Relaxed point defects in Ir2BeSi (P4/mmm)

Each is one defect in a periodic cell, named by the atoms that it adds and removes. Nearby atoms may have rearranged, and its site needn't be the most stable one. Unless it was free, the lattice is the bulk crystal's, which may come from another functional.

One interstitial H atom (Be8HIr16Si8), relaxed in r2SCAN with the lattice free:
33
Lattice="0 0.0001 11.2961 5.7051 0.0001 16.9442 0 5.9569 -16.9442" pbc="T T T"
Si 1.399 4.513 -8.467
Ir 0.005 2.993 -7.043
Be 1.411 4.513 -5.628
Si 1.399 4.442 -2.819
Ir 2.838 5.739 -1.373
Be 1.429 1.499 0.01
Be 1.411 4.442 0.02
Ir 2.838 2.992 1.444
Ir 2.838 5.955 1.41
Si 1.415 1.499 2.844
Si 4.276 4.513 2.829
Ir 0.005 0.005 4.253
Ir 2.838 3.216 4.275
H 2.838 1.499 4.564
Be 1.396 1.499 5.663
Be 4.264 4.513 5.668
Ir 2.838 3 7.059
Si 1.407 1.499 8.485
Si 4.268 1.499 8.485
Si 4.276 4.442 8.477
Ir 2.838 0.089 9.915
Ir 2.838 2.909 9.915
Be 4.246 1.499 11.306
Be 4.264 4.442 11.316
Ir 2.838 0.006 12.74
Ir 5.689 2.988 12.706
Si 4.26 1.499 14.14
Ir 5.67 2.993 15.549
Be 4.279 1.499 16.96
Ir 5.691 0.01 18.354
Ir 5.691 2.988 18.354
Ir 5.689 0.01 24.002
Ir 5.67 0.005 26.845
